Relaxed structures: amorphous SiO2/HfO2 with an oxide layer of 75% Ba and 25% Zr

Each slab has the added oxide between SiO2 below and HfO2 above. Learned potentials melted, quenched and relaxed it. DFT then relaxed only its middle, for up to 12 steps.

A slab (Ba6Hf24O106Si24Zr2), relaxed in r2SCAN:
162
Lattice="10.5 0 0 0 10.5 0 0 0 30" pbc="T T F"
O 3.771 7.743 5.442
O 9.585 5.311 5.545
O 9.933 0.17 5.72
O 9.465 2.635 5.668
O 1.26 6.575 5.719
O 5.697 9.625 5.722
O 1.648 9.165 5.82
O 7.476 1.032 6.083
Si 2.315 7.725 6.138
O 9.752 8.157 6.098
O 6.062 6.858 6.213
Si 5.131 8.196 6.229
Si 10.224 6.617 6.283
Si 9.016 1.282 6.436
O 4.958 1.707 6.419
Si 0.182 9.459 6.436
Si 6.038 0.501 6.545
Si 9.757 3.975 6.473
O 5.662 4.224 6.787
O 0.708 3.971 7.191
Si 4.71 3.021 7.357
O 3.136 3.356 7.385
Si 5.891 5.716 7.387
O 8.655 4.036 7.662
O 2.402 7.455 7.748
O 4.741 8.423 7.8
O 9.818 6.382 7.855
O 0.458 9.829 8.011
O 6.136 0.165 8.105
O 9.345 1.273 8.057
Si 1.774 3.389 8.256
O 4.539 5.926 8.278
O 7.151 5.95 8.376
Si 8.667 5.42 8.496
Si 3.788 7.325 8.555
O 1.317 1.88 8.687
Si 0.189 0.711 8.845
O 5.104 2.772 8.901
O 2.112 4.161 9.658
Si 6.21 10.406 9.673
O 9.036 5.306 10.066
O 7.424 9.392 10.067
O 3.635 7.501 10.157
O 4.845 9.745 10.254
O 10.266 0.599 10.361
Si 5.675 2.826 10.376
O 6.232 1.26 10.625
O 6.848 3.756 10.808
Si 2.728 3.758 11.114
Si 4.608 8.39 11.084
O 4.301 3.303 11.181
O 6.002 7.585 11.366
Si 9.201 5.934 11.542
Si 7.377 8.541 11.479
O 8.561 7.437 11.63
Ba 8.901 2.097 11.794
O 1.864 2.548 11.753
O 0.259 5.833 11.878
O 2.722 5.114 12.038
O 1.871 7.714 12.285
O 1.952 10.34 12.27
O 8.567 4.883 12.638
Si 1.619 6.168 12.647
O 4.114 8.863 12.566
O 7.092 9.638 12.62
Si 2.194 1.351 12.843
Ba 5.837 4.937 12.872
Si 2.496 9.015 13.021
Hf 5.61 0.525 13.257
O 3.751 1.445 13.257
O 6.558 2.137 13.481
O 1.121 1.572 14.023
Si 8.932 4.906 14.305
O 1.58 6.039 14.259
O 9.297 6.453 14.594
O 2.405 8.964 14.59
O 9.879 3.668 14.709
O 4.081 5.404 14.817
O 7.455 4.837 15.027
O 5.393 0.064 15.085
Si 2.594 5.459 15.428
Ba 4.564 2.829 15.71
Ba 4.694 8.103 15.72
Zr 0.74 2.389 15.792
O 7.451 8.316 15.837
O 2.105 3.997 15.896
Ba 0.29 8.396 15.919
Zr 7.891 6.527 16.298
O 10.006 1.061 16.647
O 2.46 1.405 16.573
Ba 7.348 0.281 16.669
O 2.566 6.512 16.711
O 6.037 6.088 17.049
O 9.744 6.126 17.086
O 8.972 9.6 18.249
O 4.336 2.674 18.319
O 0.83 2.602 18.438
Hf 2.664 1.485 18.509
O 4.482 7.884 18.529
O 8.15 2.048 18.555
O 0.937 7.827 18.566
Hf 9.843 0.92 18.748
O 7.939 7.098 18.745
Hf 2.719 6.734 18.751
O 1.212 0.064 18.995
Hf 9.929 6.34 18.974
Hf 5.98 6.365 18.964
O 1.325 5.398 19.399
O 3.71 0.11 19.489
O 4.108 5.416 19.48
O 6.444 9.931 19.529
O 6.5 4.55 19.598
O 9.423 4.635 19.863
Hf 4.662 3.524 20.047
Hf 8.07 8.913 19.968
Hf 7.926 3.205 20.092
Hf 0.792 3.632 20.147
Hf 4.72 9.143 20.139
Hf 0.836 9.043 20.21
O 2.689 2.695 20.471
O 2.704 7.923 20.543
O 9.635 10.175 20.513
O 9.797 2.262 20.629
O 9.8 7.612 20.625
O 6.177 2.303 20.691
O 6.225 7.603 20.656
O 0.981 3.584 22.269
O 4.487 3.583 22.263
O 7.986 3.585 22.266
O 0.986 8.835 22.279
O 4.488 8.836 22.279
O 7.99 8.838 22.281
O 0.986 1.058 22.467
O 4.486 1.056 22.466
O 7.986 1.057 22.474
O 0.988 6.309 22.467
O 4.487 6.31 22.462
O 7.987 6.312 22.468
Hf 2.736 2.174 22.75
Hf 6.236 2.172 22.751
Hf 9.735 2.175 22.755
Hf 2.738 7.426 22.76
Hf 6.237 7.427 22.759
Hf 9.738 7.428 22.761
Hf 4.486 4.837 23.848
Hf 0.986 4.838 23.853
Hf 7.984 4.836 23.852
Hf 0.986 10.091 23.862
Hf 4.486 10.091 23.863
Hf 7.986 10.089 23.866
O 2.737 3.545 24.219
O 6.235 3.543 24.22
O 9.732 3.545 24.227
O 2.736 8.797 24.233
O 6.238 8.795 24.235
O 9.739 8.797 24.237
O 2.736 0.741 24.284
O 6.233 0.738 24.287
O 9.737 0.74 24.288
O 2.738 5.985 24.281
O 6.234 5.984 24.281
O 9.736 5.985 24.281

A slab (Ba6Hf24O106Si24Zr2), relaxed in r2SCAN:
162
Lattice="10.5 0 0 0 10.5 0 0 0 30" pbc="T T F"
O 0.125 0.099 5.428
O 0.422 7.996 5.486
O 2.744 9.601 5.635
O 8.546 9.056 5.732
O 8.246 1.367 5.853
Si 1.164 9.407 5.894
O 7.656 3.997 6.037
O 8.871 6.288 5.996
Si 9.131 0.048 6.135
Si 9.46 7.758 6.216
O 4.395 0.877 6.585
O 6.388 6.367 6.572
O 4.925 8.612 6.65
Si 7.792 2.586 6.843
Si 7.702 5.45 6.772
Si 3.871 9.848 6.82
O 3.899 6.18 7.293
Si 5.206 7.167 7.333
O 3.931 3.467 7.397
O 6.352 2.299 7.496
O 1.158 9.436 7.506
Si 4.771 2.083 7.628
O 9.299 10.493 7.765
O 9.624 7.905 7.852
O 8.867 2.793 8.054
Si 3.706 4.853 8.228
Si 10.282 9.322 8.312
O 7.91 5.144 8.377
O 3.472 9.816 8.408
O 2.251 5.004 8.927
O 5.641 7.363 8.898
O 4.45 1.598 9.142
Si 8.786 3.986 9.165
O 4.832 4.94 9.412
O 10.254 4.595 9.503
Si 4.405 0.027 9.582
O 5.847 9.944 9.756
O 10.361 9.388 9.893
Si 1.245 4.554 10.137
Si 5.228 6.34 10.152
Ba 7.689 8.532 10.169
O 8.035 3.66 10.524
O 1.419 3.086 10.847
O 3.847 6.869 10.888
O 3.542 0.032 10.975
O 6.419 6.475 11.169
O 1.414 5.752 11.27
O 1.836 8.436 11.302
Si 0.565 9.422 11.381
O 0.76 0.505 11.671
Si 2.439 6.977 11.677
O 7.283 1.663 11.901
Si 0.745 2.119 12.019
Si 8.134 3.038 12.037
O 9.737 2.64 12.209
O 10.009 8.58 12.29
Si 4.034 0.575 12.4
O 3.998 2.202 12.612
O 7.794 9.707 12.66
O 5.457 10.392 12.742
Si 6.938 0.568 13.046
O 7.776 4.02 13.23
O 2.762 6.975 13.265
Ba 5.574 7.614 13.335
O 1.472 2.365 13.446
Si 8.97 8.943 13.544
O 3.056 0.293 13.689
Si 2.989 1.982 13.958
Ba 9.883 5.399 13.969
O 8.238 7.58 14.077
O 7.064 1.123 14.501
O 1.724 4.953 14.595
O 9.652 9.783 14.647
Si 2.684 6.169 14.763
O 4.248 6.081 15.234
O 3.631 2.434 15.308
Ba 6.096 3.837 15.49
O 5.96 8.285 15.693
O 2.168 7.238 15.93
O 10.001 7.12 16.073
Ba 5.294 0.45 16.333
Zr 7.977 7.757 16.308
Ba 9.462 0.956 16.417
O 7.191 5.998 16.845
Si 0.812 7.739 16.767
Zr 4.545 7.501 16.918
O 7.243 2.274 17.028
O 0.875 9.326 16.99
O 7.788 9.52 17.104
O 3.617 9.139 17.334
O 0.99 7.202 18.323
O 5.999 7.764 18.529
O 0.823 0.901 18.629
O 3.67 6.779 18.6
Hf 2.07 9.734 18.637
O 3.348 0.866 18.738
O 6.038 4.14 18.687
O 8.601 7.556 18.701
O 6.076 0.524 18.792
O 3.327 4.024 18.849
O 0.815 4.053 18.777
O 8.568 4.128 18.814
O 8.613 0.654 18.938
Hf 7.262 2.397 18.983
Hf 7.3 5.767 18.957
Hf 7.344 9.418 19.123
Hf 2.061 5.653 19.206
Hf 2.036 2.439 19.272
O 0.573 9.297 20.082
Hf 4.7 0.568 20.293
Hf 10.003 0.628 20.328
Hf 4.752 4.114 20.296
Hf 9.888 4.1 20.328
Hf 4.698 7.59 20.273
Hf 9.93 7.584 20.269
O 3.28 9.264 20.434
O 5.786 2.347 20.484
O 5.861 5.914 20.455
O 0.577 5.906 20.564
O 5.843 9.291 20.592
O 0.603 2.365 20.694
O 8.55 5.87 20.723
O 3.308 2.335 20.828
O 8.579 2.397 20.765
O 3.29 5.82 20.828
O 8.618 9.29 20.769
O 4.45 0.588 22.418
O 9.702 0.589 22.43
O 4.45 4.095 22.423
O 9.701 4.092 22.431
O 4.449 7.588 22.42
O 9.702 7.586 22.43
O 1.923 0.588 22.616
O 7.175 0.589 22.62
O 1.921 4.092 22.61
O 7.176 4.09 22.62
O 1.92 7.585 22.616
O 7.174 7.59 22.622
Hf 3.039 2.341 22.898
Hf 8.292 2.339 22.91
Hf 3.041 5.839 22.902
Hf 8.292 5.841 22.914
Hf 3.038 9.337 22.9
Hf 8.29 9.34 22.912
Hf 0.457 0.588 24.011
Hf 5.7 0.588 24.004
Hf 0.458 4.088 24.011
Hf 5.704 4.09 24.008
Hf 0.455 7.586 24.014
Hf 5.7 7.589 24.008
O 1.605 2.341 24.427
O 4.407 2.34 24.372
O 6.849 2.339 24.431
O 9.662 2.339 24.385
O 1.604 5.834 24.434
O 4.406 5.848 24.381
O 6.848 5.838 24.436
O 9.659 5.845 24.39
O 1.605 9.336 24.433
O 4.407 9.341 24.373
O 6.849 9.34 24.436
O 9.663 9.341 24.383

A slab (Ba6Hf24O106Si24Zr2), relaxed in r2SCAN:
162
Lattice="10.5 0 0 0 10.5 0 0 0 29" pbc="T T F"
O 7.008 1.477 5.055
O 7.602 4.289 5.088
O 7.91 9.407 5.14
O 3.692 1.853 5.255
O 8.846 6.849 5.313
O 3.615 4.779 5.355
O 2.352 7.379 5.431
O 5.194 10.15 5.459
O 0.074 8.82 5.663
Si 6.789 10.482 5.699
Si 7.038 2.917 5.825
O 2.514 9.981 5.757
Si 9.007 8.393 5.866
Si 3.836 0.393 6.009
Si 3.943 3.288 6.01
Si 7.943 5.652 5.96
Si 2.973 6.073 6.178
Si 1.629 8.667 6.151
O 6.534 6.389 6.272
O 5.534 3.272 6.365
O 1.665 5.462 6.929
O 8.116 2.613 6.991
O 2.869 3.189 7.239
O 4.109 6.675 7.184
O 8.678 5.124 7.324
O 6.96 10.434 7.32
O 0.127 3.354 7.543
O 8.649 8.45 7.464
O 3.984 0.674 7.614
Si 5.672 6.67 7.604
Si 1.584 4.051 7.707
Si 9.042 3.619 7.838
O 1.655 8.47 7.777
Si 7.398 9.168 8.24
O 6.181 8.06 8.299
O 5.913 5.393 8.572
Si 3.431 0.697 9.143
O 2.123 1.655 9.246
O 1.721 4.242 9.328
Si 1.965 8.47 9.338
O 8.822 3.311 9.4
O 7.829 9.736 9.661
O 2.84 9.783 9.669
O 2.884 7.254 9.85
Si 5.804 4.981 10.137
Si 1.809 2.904 10.233
O 5.479 3.416 10.16
O 0.582 8.464 10.171
O 4.488 1.134 10.286
Si 9.296 2.774 10.855
O 4.551 5.649 10.94
O 0.409 2.51 10.95
O 7.089 5.424 10.979
O 9.37 6.613 11.1
Si 3.866 7.098 11.128
O 8.6 1.334 11.192
Si 4.611 2.51 11.215
O 5.041 8.194 11.227
Si 8.085 10.277 11.161
O 2.993 2.972 11.321
Si 10.144 7.987 11.414
O 9.265 9.321 11.775
O 9.027 3.98 11.88
Si 8.43 5.516 11.923
O 6.781 10.098 12.058
O 3.032 7.062 12.51
Ba 2.056 0.145 12.611
Si 5.526 9.082 12.552
O 5.169 2.597 12.678
O 0.547 7.798 12.726
O 4.353 10.088 12.937
O 8.123 5.947 13.4
Si 1.843 7.373 13.619
O 6.069 8.169 13.738
Ba 5.586 5.406 13.798
O 2.156 8.666 14.53
Ba 5.706 0.997 14.687
O 1.732 6.183 14.654
O 1.75 1.242 14.758
O 7.581 2.504 15.076
Ba 9.71 0.952 15.491
Ba 7.978 7.719 15.582
Ba 2.088 3.948 15.828
O 4.231 6.098 15.918
O 6.961 5.538 16.063
O 9.991 3.218 16.232
O 4.064 2.11 16.309
Zr 2.898 7.535 16.285
Zr 2.736 0.632 16.408
Hf 8 3.824 16.394
O 3.859 9.416 16.414
O 1.143 1.1 17.534
O 1.43 7.068 17.548
O 6.462 3.722 17.744
Hf 5.442 5.834 17.672
O 6.381 7.836 17.67
O 6.148 0.592 17.891
O 8.852 1.173 17.885
O 9.074 7.36 17.922
O 3.97 4.266 18.09
O 3.932 7.487 18.142
O 1.095 4.254 18.158
O 8.987 4.297 18.24
O 3.65 0.619 18.356
Hf 4.973 2.327 18.389
Hf 10.321 2.54 18.429
Hf 5.048 9.366 18.392
Hf 10.375 5.951 18.563
O 6.563 5.85 19.379
Hf 7.721 0.605 19.517
Hf 7.815 7.742 19.501
O 1.35 9.302 19.462
Hf 2.188 0.535 19.732
Hf 7.562 4.09 19.716
Hf 2.578 4.268 19.663
Hf 2.479 7.629 19.656
O 6.506 9.372 19.748
O 6.475 2.34 19.83
O 1.229 2.326 19.852
O 1.221 6.037 20.001
O 8.938 9.441 20.037
O 3.794 2.537 20.057
O 9.033 2.456 20.088
O 9.025 5.982 20.134
O 3.832 9.314 20.09
O 3.736 5.894 20.154
O 2.622 0.677 21.749
O 7.871 0.66 21.749
O 2.622 4.171 21.742
O 7.871 4.161 21.743
O 2.621 7.679 21.746
O 7.871 7.664 21.747
O 5.151 0.668 21.942
O 10.401 0.67 21.945
O 5.151 4.168 21.939
O 10.401 4.168 21.945
O 5.151 7.671 21.941
O 10.399 7.673 21.946
Hf 4.035 2.419 22.228
Hf 9.287 2.418 22.23
Hf 4.039 5.92 22.224
Hf 9.289 5.917 22.23
Hf 4.034 9.421 22.231
Hf 9.285 9.42 22.233
Hf 1.371 0.673 23.336
Hf 6.62 0.663 23.333
Hf 1.376 4.171 23.331
Hf 6.623 4.163 23.328
Hf 1.373 7.674 23.333
Hf 6.622 7.664 23.331
O 2.669 2.426 23.704
O 7.916 2.412 23.701
O 2.672 5.923 23.697
O 7.92 5.908 23.702
O 2.667 9.425 23.706
O 7.916 9.409 23.707
O 0.226 2.423 23.761
O 5.474 2.417 23.756
O 0.231 5.922 23.756
O 5.478 5.917 23.753
O 0.224 9.425 23.762
O 5.473 9.416 23.759

A slab (Ba6Hf24O106Si24Zr2), relaxed in r2SCAN:
162
Lattice="10.5 0 0 0 10.5 0 0 0 30" pbc="T T F"
O 0.666 5.363 5.405
O 9.705 2.914 5.487
O 4.953 0.424 5.845
O 2.442 7.147 5.774
O 10.183 0.298 5.914
O 7.594 1.298 5.925
O 0.193 8.203 6.011
O 2.316 9.972 6.011
Si 10.303 4.247 6.22
Si 0.956 6.766 6.228
Si 9.18 1.547 6.263
O 4.221 5.457 6.253
O 5.508 2.968 6.38
Si 6.073 1.426 6.527
O 6.653 5.391 6.518
O 4.506 8.368 6.473
Si 0.749 9.684 6.477
Si 3.874 9.891 6.548
O 9.153 5.271 6.679
Si 3.725 6.947 6.71
Si 5.353 4.503 6.897
O 0.578 3.699 7.541
Si 7.882 5.614 7.524
O 0.909 6.389 7.827
O 9.308 1.839 7.862
O 6.154 0.969 8.093
O 0.769 9.697 8.11
O 3.804 10.355 8.112
O 7.91 7.113 8.174
O 3.369 6.848 8.307
O 5.13 4.514 8.519
Si 10.492 2.656 8.637
O 7.689 4.542 8.745
O 1.204 1.643 9.015
Si 2.011 6.292 9.013
Si 4.909 0.551 9.062
Si 0.743 0.128 9.44
Si 6.328 4.766 9.589
O 4.382 1.967 9.676
O 2.297 4.825 9.718
Si 7.88 7.171 9.828
O 9.736 0.16 10.02
O 9.925 3.372 9.963
O 6.45 6.312 10.159
O 1.523 7.191 10.263
O 5.227 10.066 10.293
O 9.048 6.31 10.539
O 7.878 8.616 10.494
O 1.754 10.223 10.665
O 6.113 3.75 10.811
Si 4.904 2.678 11.016
O 7.535 0.451 11.066
Si 8.827 9.859 11.175
Si 2.442 4.435 11.296
Si 6.095 0.063 11.609
Si 10.093 3.345 11.568
O 10.217 8.851 11.558
O 3.7 3.511 11.685
O 1.153 3.702 11.886
Si 1.534 6.987 11.88
O 5.376 1.526 12.039
Si 1.078 9.58 12.009
O 2.706 5.843 12.115
O 9.792 1.929 12.201
Si 9.155 6.056 12.165
O 9.123 4.41 12.308
O 2.082 8.379 12.529
O 0.209 6.408 12.562
Ba 5.311 7.077 12.563
O 5.836 9.582 12.838
O 8.823 10.182 12.921
O 7.984 6.687 13.018
O 0.899 0.185 13.199
Si 9.847 0.847 13.418
Ba 3.953 0.62 14.077
O 9.586 1.508 14.816
O 5.432 6.907 14.998
Ba 7.793 8.512 14.984
O 5.668 2.172 15.228
Ba 7.817 3.638 15.415
O 10.041 8.113 15.567
O 3.08 1.557 16.123
Ba 0.899 2.771 16.243
O 2.578 7.189 16.17
Zr 4.279 6.088 16.37
O 3.176 4.348 16.622
O 10.095 5.189 16.69
Zr 0.625 7.032 16.675
Hf 4.595 2.679 16.779
O 5.873 4.541 16.776
Ba 2.788 10.022 17.837
O 5.085 1.138 18.122
O 0.628 0.919 18.263
O 0.582 8.521 18.267
O 8.087 3.545 18.424
O 4.472 6.143 18.389
O 4.947 8.782 18.404
O 8.073 0.818 18.481
O 8.025 6.055 18.473
O 8.018 8.823 18.51
O 1.079 3.563 18.63
O 1.15 6.054 18.556
O 4.517 3.574 18.748
Hf 6.377 4.848 18.815
Hf 9.762 4.885 18.793
Hf 6.387 10.131 18.927
Hf 9.717 10.122 18.906
Hf 2.778 4.793 18.984
O 2.837 1.1 19.926
Hf 1.047 2.079 20.032
Hf 8.078 2.218 20.048
Hf 8.03 7.431 20.028
Hf 4.534 7.565 20.02
Hf 4.547 2.088 20.118
Hf 1.097 7.492 20.071
O 6.241 6.343 20.217
O 9.801 6.329 20.233
O 2.866 6.267 20.33
O 6.3 1.017 20.405
O 9.782 1.004 20.413
O 2.771 8.763 20.399
O 6.406 3.584 20.465
O 9.753 3.562 20.457
O 9.826 8.841 20.515
O 6.327 8.852 20.55
O 2.772 3.541 20.571
O 1.051 2.425 22.183
O 4.554 2.422 22.178
O 8.053 2.426 22.178
O 1.06 7.675 22.165
O 4.554 7.674 22.176
O 8.053 7.676 22.169
O 4.557 4.95 22.368
O 1.059 4.95 22.367
O 8.057 4.953 22.366
O 1.058 10.205 22.362
O 4.559 10.201 22.375
O 8.056 10.204 22.369
Hf 9.807 9.091 22.648
Hf 2.808 3.835 22.662
Hf 6.307 3.836 22.657
Hf 9.806 3.838 22.663
Hf 2.806 9.087 22.654
Hf 6.307 9.088 22.659
Hf 1.056 1.17 23.763
Hf 4.558 1.173 23.764
Hf 8.057 1.175 23.762
Hf 1.06 6.427 23.751
Hf 4.558 6.421 23.759
Hf 8.058 6.426 23.754
O 2.806 2.467 24.138
O 6.305 2.467 24.133
O 9.8 2.471 24.14
O 2.801 7.719 24.129
O 6.31 7.716 24.131
O 9.808 7.721 24.119
O 2.803 0.024 24.183
O 6.309 0.025 24.19
O 9.809 0.027 24.179
O 2.809 5.276 24.184
O 6.308 5.275 24.182
O 9.809 5.281 24.181

A slab (Ba6Hf24O106Si24Zr2), relaxed in r2SCAN:
162
Lattice="10.5 0 0 0 10.5 0 0 0 30" pbc="T T F"
O 6.724 8.22 5.249
O 9.567 7.525 5.27
O 1.742 6.793 5.726
O 4.538 7.1 5.77
Si 8.147 7.855 6.038
Si 0.199 6.823 6.248
Si 5.357 8.448 6.187
O 7.968 3.675 6.419
O 10.166 5.298 6.498
Si 3.17 6.574 6.498
O 4.016 9.436 6.529
O 6.979 1.038 6.711
O 5.403 3.307 6.699
O 3.407 5.007 6.75
O 8.493 9.266 6.82
O 7.877 6.436 6.883
Si 6.842 2.643 7.046
Si 8.683 5.002 7.104
O 6.141 8.973 7.544
Si 7.304 10.127 7.532
Si 4.506 4.257 7.665
O 0.11 7.643 7.65
O 3.148 7.397 7.903
Si 3.329 9.028 7.977
O 1.824 9.548 8.227
O 5.345 5.358 8.579
O 6.963 2.756 8.656
O 3.683 3.305 8.676
O 8.854 4.557 8.677
Si 0.592 8.653 8.814
O 7.638 0.006 9.058
O 9.391 1.949 9.304
O 4.172 9.455 9.293
O 10.077 9.801 9.297
Si 8.349 3.19 9.364
Si 9.042 0.417 9.745
O 0.803 7.795 10.144
Si 5.183 5.702 10.239
Si 3.45 3.2 10.277
O 4.32 7.111 10.538
O 1.909 3.462 10.628
Si 4.404 8.734 10.728
O 3.815 1.721 10.905
O 7.982 3.418 10.891
O 4.38 4.422 10.871
O 0.346 5.5 11.035
O 6.519 5.906 11.108
O 8.781 7.058 11.151
O 8.829 0.458 11.33
Si 10.41 7.043 11.306
O 3.202 9.512 11.562
O 5.683 9.049 11.709
Si 1.11 4.298 11.775
Si 3.393 0.598 12.023
Si 7.694 6.381 12.188
O 10.363 3.324 12.293
Si 8.756 3.55 12.273
O 1.996 1.075 12.671
O 0.284 7.64 12.718
Si 8.588 0.755 12.876
O 8.372 4.985 12.865
O 2.044 4.755 12.967
O 4.657 0.5 13.085
O 8.249 2.316 13.224
Si 5.821 9.808 13.175
O 7.323 10.385 13.368
O 7.323 7.189 13.492
Ba 2.56 7.337 13.575
O 9.939 0.344 13.659
Si 1.06 0.6 13.968
O 5.503 8.94 14.523
O 1.628 9.709 14.505
Ba 3.338 3.502 14.751
O 1.199 1.8 15.031
Ba 9.615 8.259 14.967
O 5.887 3.711 15.268
Ba 9.875 3.816 15.35
O 0.562 6.169 15.352
O 3.423 5.976 15.737
O 5.924 0.471 16.033
Ba 6 6.161 16.039
Si 5.935 9.361 16.125
Ba 2.828 0.243 16.573
Zr 6.201 2.376 16.615
O 7.32 8.662 16.634
Zr 1.821 6.164 16.825
O 4.64 8.762 16.925
O 1.076 8.214 17.023
O 8.065 2.995 17.128
O 1.139 4.171 17.066
O 4.217 2.607 17.204
O 2.719 7.196 18.679
O 6.127 7.182 18.66
O 9.546 7.303 18.683
O 6.231 2.022 18.787
O 6.09 4.482 18.773
O 9.568 9.801 18.754
Hf 0.923 3.544 18.936
O 2.812 4.629 18.868
O 9.58 4.634 18.859
Hf 0.785 8.513 18.918
O 2.691 9.733 18.874
O 6.132 9.756 18.91
Hf 4.442 8.438 19.032
Hf 7.819 8.464 18.953
Hf 4.367 3.222 19.131
O 2.273 2.041 19.222
O 9.967 2.124 19.239
Hf 8.027 3.22 19.158
Hf 6.171 0.644 20.346
Hf 6.136 5.856 20.299
Hf 9.588 5.999 20.321
Hf 2.767 0.512 20.408
Hf 9.524 0.511 20.352
Hf 2.698 5.959 20.37
O 0.887 7.099 20.447
O 4.432 1.749 20.54
O 7.832 7.08 20.506
O 7.892 1.756 20.608
O 4.436 7.059 20.567
O 0.94 4.527 20.769
O 4.422 4.528 20.844
O 7.869 4.548 20.8
O 4.405 9.733 20.802
O 7.902 9.721 20.762
O 0.879 10.06 20.753
O 2.644 0.444 22.483
O 6.156 0.445 22.481
O 9.649 0.451 22.481
O 2.653 5.693 22.476
O 6.148 5.696 22.478
O 9.648 5.699 22.475
O 2.65 3.164 22.672
O 6.149 3.166 22.668
O 9.649 3.171 22.676
O 2.647 8.416 22.673
O 6.148 8.418 22.677
O 9.648 8.421 22.672
Hf 0.9 4.283 22.959
Hf 4.399 4.282 22.959
Hf 7.898 4.285 22.958
Hf 0.898 9.536 22.965
Hf 4.398 9.53 22.964
Hf 7.899 9.537 22.965
Hf 2.648 1.697 24.066
Hf 6.15 1.699 24.063
Hf 9.649 1.698 24.067
Hf 2.647 6.944 24.062
Hf 6.148 6.945 24.064
Hf 9.647 6.949 24.06
O 0.896 0.403 24.441
O 4.401 0.402 24.433
O 7.903 0.404 24.441
O 4.399 5.65 24.434
O 0.901 5.652 24.43
O 7.897 5.653 24.433
O 0.9 2.846 24.49
O 4.399 2.844 24.489
O 7.896 2.847 24.487
O 0.896 8.094 24.489
O 4.395 8.092 24.492
O 7.899 8.094 24.49

A slab (Ba6Hf24O106Si24Zr2), relaxed in r2SCAN:
162
Lattice="10.5 0 0 0 10.5 0 0 0 30" pbc="T T F"
O 8.241 4.316 5.353
O 5.349 4.508 5.486
O 0.232 5.026 5.473
O 10.277 2.437 5.875
O 2.716 5.594 5.886
O 0.695 7.567 5.943
Si 9.689 3.949 6.059
O 0.072 10.287 6.121
Si 6.854 4.629 6.168
O 8.18 1.117 6.315
Si 1.188 6.043 6.29
O 2.595 9.152 6.302
Si 3.985 4.705 6.412
O 5.634 1.477 6.535
O 3.477 3.138 6.65
Si 0.996 9.025 6.61
Si 9.772 1.103 6.673
O 6.851 6.189 6.678
O 5.046 8.304 7.114
Si 7.044 1.832 7.23
Si 4.295 1.884 7.347
O 6.988 3.467 7.319
Si 3.743 9.258 7.451
Si 5.669 6.847 7.617
O 3.729 0.395 7.665
O 9.613 4.097 7.686
O 4.532 5.652 7.662
O 0.929 5.877 7.901
O 0.747 9.041 8.22
O 9.845 1.242 8.325
O 7.288 1.22 8.726
O 4.702 2.615 8.732
Si 10.188 5.199 8.725
O 3.22 8.6 8.844
O 8.946 6.193 9.009
O 6.398 7.083 9.042
Si 8.675 1.428 9.517
Si 1.748 8.941 9.49
Si 7.721 6.7 9.924
O 0.459 4.48 9.978
O 1.876 10.361 10.222
Si 4.38 2.872 10.264
O 8.41 2.863 10.335
O 3.183 3.993 10.309
O 1.317 7.763 10.512
O 8.751 0.236 10.568
O 7.997 8.091 10.678
O 7.326 5.378 10.778
Si 1.624 3.844 10.935
O 3.832 1.554 11.028
O 5.767 3.313 10.977
O 1.336 2.238 11.1
Si 7.324 3.802 11.15
Si 2.322 0.949 11.328
Si 8.525 9.414 11.499
Si 0.355 7.721 11.899
O 10.058 9.132 11.956
Ba 3.598 6.512 12.137
O 9.938 6.469 12.065
O 1.811 4.536 12.358
O 7.544 9.698 12.711
O 2.397 0.313 12.784
O 7.654 3.718 12.753
O 1.511 7.851 13.056
O 5.578 5.382 13.315
O 4.202 8.605 13.85
Si 6.772 4.515 13.98
Ba 10.301 4.908 14.037
Ba 3.685 3.492 14.142
Zr 2.443 9.233 14.13
Ba 6.613 7.829 14.239
Ba 7.781 1.185 14.327
O 10.066 2.211 14.45
O 7.745 5.466 14.848
O 6.179 3.334 14.919
O 2.892 5.856 14.868
O 1.322 0.199 15.21
Si 0.574 1.639 15.514
O 1.639 2.858 15.84
O 9.029 9.708 15.784
O 1.884 8.29 16.056
O 6.488 0.142 16.486
O 0.38 5.756 16.486
O 3.747 1.707 16.593
Hf 2.389 6.264 16.651
Hf 0.442 9.524 16.803
O 0.003 1.153 16.955
Si 2.72 2.889 17.094
O 3.337 4.368 17.097
O 6.388 7.821 17.141
Ba 6.521 4.928 17.329
Zr 7.837 9.268 17.295
O 9.718 7.972 17.433
Hf 5.096 0.766 17.699
Si 10.233 6.468 17.816
O 5.525 2.527 18.433
O 3.648 6.841 18.398
O 2.064 2.522 18.526
O 8.917 5.858 18.522
O 1.353 10.011 18.549
O 1.114 6.577 18.656
O 4.017 9.887 18.661
O 9.109 10.312 18.667
O 9.692 2.882 18.821
Hf 5.186 8.069 18.932
Hf 0.223 1.204 19.025
O 6.6 9.683 19.105
O 6.397 6.787 19.767
O 7.065 4.238 20.004
Hf 2.452 6.644 20.231
Hf 2.643 9.919 20.284
Hf 5.617 2.843 20.364
Hf 8.638 3.054 20.406
Hf 8.184 6.343 20.377
Hf 8.082 10.156 20.406
Hf 2.503 3.098 20.523
O 1.585 1.197 20.605
O 7.092 1.508 20.563
O 1.663 4.812 20.598
O 8.849 8.225 20.747
O 1.564 8.324 20.675
O 4.172 1.438 20.831
O 4.23 4.304 20.774
O 4.131 8.224 20.754
O 9.534 1.135 20.861
O 9.418 4.79 20.995
O 2.931 2.971 22.527
O 8.181 2.965 22.527
O 2.93 6.466 22.527
O 8.18 6.469 22.527
O 2.929 9.965 22.526
O 8.179 9.967 22.528
O 0.211 2.966 22.723
O 5.459 2.966 22.725
O 0.209 6.462 22.724
O 5.459 6.468 22.722
O 0.207 9.965 22.723
O 5.46 9.967 22.724
Hf 4.347 1.216 23.008
Hf 9.596 1.216 23.009
Hf 4.345 4.717 23.01
Hf 9.595 4.714 23.01
Hf 4.345 8.218 23.009
Hf 9.594 8.213 23.009
Hf 1.683 2.966 24.113
Hf 6.933 2.966 24.114
Hf 1.683 6.463 24.113
Hf 6.931 6.467 24.112
Hf 1.682 9.964 24.11
Hf 6.933 9.966 24.114
O 0.538 1.216 24.536
O 2.979 1.218 24.478
O 5.787 1.216 24.539
O 8.23 1.219 24.485
O 0.536 4.714 24.54
O 2.979 4.719 24.485
O 5.786 4.718 24.537
O 8.227 4.717 24.482
O 0.538 8.214 24.534
O 2.98 8.216 24.484
O 5.788 8.219 24.536
O 8.23 8.216 24.485
